Relaxed point defects in Sc3Ga5O12 (Ia-3d)

Each is one defect in a periodic cell, named by the atoms that it adds and removes. Nearby atoms may have rearranged, and its site needn't be the most stable one. Unless it was free, the lattice is the bulk crystal's, which may come from another functional.

One interstitial Li atom (Ga20LiO48Sc12, charge -1), loosely relaxed in r2SCAN:
81
Lattice="5.975 5.975 -5.975 5.975 5.975 5.975 5.975 -5.975 -5.975" pbc="T T T"
Ga 11.889 -0.016 -11.831
O 11.541 0.25 -9.91
Li 10.604 1.721 -9.589
O 13.098 2.324 -8.839
Ga 10.252 -0.405 -8.442
O 9.285 1.302 -8.421
Ga 11.988 2.98 -7.512
O 8.283 3.315 -7.134
O 7.683 -0.182 -6.673
O 11.266 1.761 -6.351
Ga 9.165 -1.32 -6.332
O 12.674 4.143 -6.278
O 6.583 -4.125 -6.072
Sc 8.999 1.486 -6.072
Ga 11.962 5.954 -5.955
Ga 8.981 4.508 -5.948
Sc 14.942 4.495 -5.929
O 6.668 1.889 -5.744
O 7.777 5.693 -5.265
O 13.748 6.288 -5.245
O 10.237 -0.338 -5.13
O 8.352 -2.502 -4.944
O 14.167 2.64 -4.793
O 9.774 3.295 -4.828
Sc 6.279 -2.566 -4.571
Ga 5.951 3.012 -4.505
Sc 11.982 2.967 -4.469
O 6.252 -0.544 -4.181
O 12.275 0.763 -4.151
O 11.688 5.24 -4.139
O 8.694 1.213 -3.78
O 15.166 4.71 -3.797
O 9.261 7.2 -3.772
O 7.202 3.654 -3.373
O 4.801 2.219 -3.329
O 13.108 8.274 -3.223
Ga 8.971 -2.94 -3.061
Sc 10.456 -0.01 -3.02
Sc 4.475 0.068 -2.959
Ga 7.503 0.09 -3.009
Ga 8.995 2.993 -3.038
Sc 7.384 5.873 -3.002
Ga 10.433 6 -3.038
Sc 13.472 6.023 -2.968
O 4.865 -2.296 -2.799
O 10.773 2.242 -2.667
O 13.122 3.646 -2.631
O 8.658 -1.135 -2.324
O 9.268 4.797 -2.298
O 2.65 1.179 -2.213
O 11.582 6.773 -1.859
O 6.288 0.71 -1.799
O 5.926 5.003 -1.699
Sc 6.026 2.911 -1.473
Sc 11.902 8.993 -1.485
Ga 11.926 2.947 -1.445
O 8.244 2.692 -1.223
O 3.815 3.063 -1.179
O 9.592 8.712 -1.207
O 7.784 6.294 -0.763
O 4.191 -0.285 -0.724
O 10.114 0.293 -0.666
O 11.244 4.234 -0.321
Ga 11.893 6.093 -0.059
Ga 8.929 1.512 -0.012
Sc 3.005 1.551 0.037
Sc 8.963 4.503 -0.047
Ga 8.935 7.49 -0.036
Ga 6.026 5.93 0.05
O 11.174 10.103 0.242
O 5.329 1.795 0.341
O 6.847 4.164 0.453
O 10.104 6.285 0.676
O 9.638 2.746 1.135
Ga 5.977 2.993 1.53
O 8.717 4.888 2.324
O 4.812 3.715 2.73
Ga 8.876 3.119 2.983
Ga 7.444 5.994 3.028
Ga 8.942 8.915 2.976
O 6.24 5.297 4.2

One interstitial Li atom (Ga20LiO48Sc12, atomic moments summing to 0.7 μB), loosely relaxed in r2SCAN:
81
Lattice="5.975 5.975 -5.975 5.975 5.975 5.975 5.975 -5.975 -5.975" pbc="T T T"
Ga 11.913 -0.022 -11.868
O 11.575 0.306 -9.969
Li 10.61 1.756 -9.594
O 13.098 2.297 -8.804
Ga 10.338 -0.362 -8.64
O 9.32 1.237 -8.395
Ga 11.986 2.983 -7.499
O 8.294 3.293 -7.137
O 7.769 -0.214 -6.717
O 11.26 1.787 -6.321
O 12.68 4.155 -6.281
O 6.605 -4.126 -6.097
Ga 9.068 -1.397 -6.138
Sc 9.011 1.507 -6.024
Ga 8.989 4.502 -5.958
Sc 14.937 4.488 -5.963
Ga 11.957 5.967 -5.97
O 6.691 1.861 -5.732
O 7.795 5.701 -5.282
O 13.745 6.295 -5.252
O 10.205 -0.307 -5.193
O 8.327 -2.56 -4.868
O 14.172 2.644 -4.799
O 9.753 3.298 -4.811
Sc 6.245 -2.597 -4.557
Ga 5.961 2.99 -4.499
Sc 11.969 2.984 -4.47
O 6.286 -0.571 -4.187
O 11.677 5.257 -4.16
O 12.257 0.75 -4.144
O 8.691 1.204 -3.766
O 15.139 4.721 -3.769
O 9.253 7.175 -3.748
O 4.792 2.244 -3.304
O 7.18 3.684 -3.348
O 13.122 8.266 -3.243
Ga 8.976 -2.971 -3.021
Sc 10.462 0 -2.996
Sc 4.483 0.073 -2.977
Ga 7.506 0.076 -2.986
Ga 14.889 2.945 -2.998
Ga 8.98 2.993 -3.021
Sc 7.42 5.907 -2.998
Ga 10.442 5.987 -3.022
Sc 13.451 6.028 -3.007
O 4.862 -2.308 -2.799
O 10.757 2.234 -2.659
O 13.09 3.654 -2.662
O 8.667 -1.149 -2.3
O 9.27 4.794 -2.281
O 2.656 1.19 -2.205
O 11.623 6.746 -1.856
O 6.282 0.721 -1.806
O 5.825 5.069 -1.694
Sc 6.016 2.942 -1.477
Ga 11.922 2.944 -1.454
Sc 11.908 8.987 -1.486
O 8.23 2.694 -1.215
O 3.743 3.21 -1.201
O 9.623 8.691 -1.197
O 7.785 6.29 -0.76
O 4.19 -0.288 -0.738
O 10.12 0.287 -0.676
O 11.267 4.23 -0.313
Ga 11.931 6.07 -0.061
Sc 3.001 1.517 0.019
Ga 8.934 1.51 -0.021
Sc 8.96 4.501 -0.037
Ga 6.025 5.954 0.048
Ga 8.947 7.477 -0.021
O 5.283 1.823 0.306
O 11.189 10.095 0.25
O 6.821 4.172 0.422
O 10.128 6.28 0.685
O 9.644 2.74 1.139
Ga 5.978 2.992 1.516
O 8.716 4.885 2.318
O 4.81 3.712 2.717
Ga 8.878 3.11 2.989
Ga 7.451 5.998 3.025
O 6.251 5.283 4.194

One interstitial Li atom (Ga40LiO96Sc24, charge +1), relaxed in r2SCAN:
161
Lattice="0 0 -11.9501 0 11.9501 0 11.9501 0 0" pbc="T T T"
Ga 2.972 4.47 -11.948
Sc 2.987 7.469 -11.949
Ga 8.955 7.484 -11.947
Ga 2.983 10.468 -11.931
Sc 8.971 10.459 -11.946
O 5.278 1.81 -11.688
O 6.69 4.167 -11.671
O 0.719 7.801 -11.651
O 11.235 10.141 -11.65
O 7.801 0.299 -11.231
O 4.155 5.677 -11.242
O 10.127 6.278 -11.233
O 1.822 11.688 -11.24
O 9.654 2.728 -10.773
O 2.287 3.243 -10.79
O 8.244 8.683 -10.766
O 3.697 9.257 -10.759
Li 1.494 1.49 -10.456
Ga 5.97 2.994 -10.468
Sc 11.735 3.194 -10.455
Sc 5.974 8.964 -10.456
Ga 11.944 8.967 -10.445
O 5.681 11.241 -10.152
O 11.684 0.719 -10.128
O 0.262 5.278 -10.14
O 6.256 6.695 -10.146
O 3.243 1.157 -9.662
O 8.658 4.812 -9.679
O 2.69 7.135 -9.681
O 9.262 10.785 -9.671
O 7.135 2.269 -9.261
O 4.797 3.702 -9.261
O 10.771 8.247 -9.242
O 1.179 9.656 -9.223
Ga 4.47 0.002 -8.978
Sc 7.469 0.001 -8.963
Ga 10.468 0.02 -8.967
Ga 2.99 2.991 -8.959
Ga 1.482 5.97 -8.956
Sc 4.48 5.966 -8.966
Ga 7.454 5.985 -8.965
Ga 8.956 8.977 -8.955
Ga 8.922 3.004 -8.947
Sc 10.42 6.019 -8.936
Ga 3.003 8.923 -8.946
O 1.16 2.287 -8.703
O 4.809 8.229 -8.668
O 7.142 9.692 -8.671
Sc 1.498 11.735 -8.748
O 10.745 3.734 -8.646
O 9.255 1.191 -8.253
O 2.69 4.798 -8.247
O 8.658 7.159 -8.245
O 3.305 10.745 -8.213
O 5.677 0.708 -7.795
O 6.257 5.255 -7.794
O 0.279 6.691 -7.783
O 11.634 11.206 -7.763
Ga 0.001 2.973 -7.48
Sc 5.966 2.984 -7.471
Ga 5.978 8.958 -7.466
Sc 11.922 8.917 -7.433
O 3.702 2.689 -7.152
O 8.228 3.282 -7.142
O 2.271 8.658 -7.138
O 9.676 9.243 -7.139
O 1.81 0.261 -6.67
O 10.126 5.695 -6.688
O 4.157 6.257 -6.695
O 7.796 11.659 -6.703
O 11.24 1.798 -6.269
O 0.707 4.155 -6.273
O 6.697 7.782 -6.265
O 5.263 10.126 -6.254
Ga 2.995 1.482 -5.979
Sc 8.963 1.494 -5.976
Sc 2.984 4.48 -5.984
Ga 8.958 4.484 -5.972
Ga 5.97 5.97 -5.98
Ga 11.942 5.963 -5.967
Ga 2.985 7.454 -5.966
Sc 8.95 7.469 -5.963
Ga 8.96 10.454 -5.97
Ga 5.983 11.942 -5.987
Sc 3.016 10.42 -5.929
Ga 11.935 11.936 -5.938
O 6.694 1.804 -5.694
O 5.255 4.157 -5.693
O 11.233 7.78 -5.67
O 0.715 10.127 -5.673
O 4.167 0.279 -5.259
O 7.782 5.686 -5.253
O 1.803 6.256 -5.255
O 10.13 11.657 -5.242
O 2.269 2.69 -4.815
O 9.69 3.279 -4.809
O 3.704 8.658 -4.791
O 8.241 9.253 -4.794
Sc 0 2.987 -4.481
Ga 5.984 2.986 -4.496
Ga 0.002 8.955 -4.467
Sc 5.988 8.95 -4.481
O 11.658 5.248 -4.154
O 5.685 6.698 -4.168
O 6.28 11.233 -4.17
O 0.298 0.72 -4.149
O 8.682 1.184 -3.706
O 3.282 4.809 -3.722
O 9.252 7.156 -3.709
O 2.707 10.77 -3.703
O 4.811 2.271 -3.292
O 7.158 3.706 -3.292
O 1.183 8.244 -3.268
O 10.781 9.684 -3.269
Ga 7.483 0.003 -2.995
Sc 10.458 0.004 -2.979
Ga 3.003 3.003 -3.027
Ga 8.976 2.996 -2.995
Sc 1.494 5.974 -2.987
Ga 4.484 5.979 -2.992
Sc 7.469 5.988 -2.999
Ga 10.454 5.98 -2.989
Ga 2.995 8.955 -2.974
Ga 8.967 8.968 -2.982
Ga 1.505 11.944 -2.985
Sc 4.517 11.922 -3.033
O 10.784 2.28 -2.689
O 1.19 3.699 -2.695
O 7.155 8.241 -2.697
O 4.811 9.676 -2.707
O 2.727 1.178 -2.295
O 9.243 4.812 -2.274
O 3.278 7.142 -2.259
O 8.68 10.781 -2.266
O 6.277 0.716 -1.823
O 5.695 5.263 -1.823
O 11.656 6.708 -1.819
O 0.298 11.236 -1.811
Ga 0.018 2.986 -1.483
Sc 6.02 3.016 -1.53
Sc 0.004 8.971 -1.491
Ga 5.979 8.96 -1.495
O 8.246 2.708 -1.18
O 3.734 3.305 -1.205
O 9.683 8.681 -1.168
O 2.279 9.261 -1.166
O 10.139 0.299 -0.716
O 1.798 5.681 -0.709
O 7.779 6.281 -0.716
O 4.188 11.634 -0.746
O 0.711 1.825 -0.265
O 11.204 4.188 -0.316
O 5.247 7.797 -0.291
O 6.707 10.13 -0.293
Sc 3.197 1.496 -0.216
Ga 8.965 1.505 -0.007
Sc 8.917 4.517 -0.027
Ga 5.962 5.983 -0.007
Ga 11.935 6.012 -0.014
Ga 6.011 11.936 -0.014
Ga 11.946 11.948 -0.005
